Relaxed structures: GaSb/InP on InAs0.0625P0.9375(110)

Each layer is strained to the substrate's lattice, and an alloy is one quasirandom cell.

Bulk InP, strained in its (110) plane (InP), relaxed in r2SCAN+rVV10:
{"group": "Imm2", "cell": {"a": 4.155, "b": 4.171, "c": 5.898}, "sites": [["In", "2a", 0, 0, 0.2502], ["P", "2b", 0, 0.5, 0.4998]]}

A superlattice of the two layers (8 Ga, 8 In, 8 P and 8 Sb atoms), relaxed in r2SCAN:
32
Lattice="4.1705 0 0 0 5.898 0 0 0 34.2878" pbc="T T T"
Ga 0 0.162 1.022
Sb 2.085 4.52 1.146
Sb 0 1.577 3.263
Ga 2.085 3.114 3.351
Ga 0 0.168 5.485
Sb 2.085 4.534 5.549
Sb 0 1.583 7.706
Ga 2.085 3.115 7.756
Ga 0 0.167 9.916
Sb 2.085 4.533 9.964
Sb 0 1.585 12.123
Ga 2.085 3.117 12.183
Ga 0 0.165 14.32
Sb 2.085 4.527 14.405
Sb 0 1.572 16.523
Ga 2.085 3.112 16.645
P 2.085 4.306 18.674
In 0 5.767 18.738
In 2.085 2.804 20.749
P 0 1.341 20.809
P 2.085 4.285 22.836
In 0 5.756 22.881
In 2.085 2.81 24.92
P 0 1.338 24.955
P 2.085 4.287 27.001
In 0 5.759 27.036
P 0 1.336 29.119
In 2.085 2.807 29.074
P 2.086 4.29 31.146
In 0 5.753 31.206
In 2.085 2.818 33.218
P 0 1.357 33.281
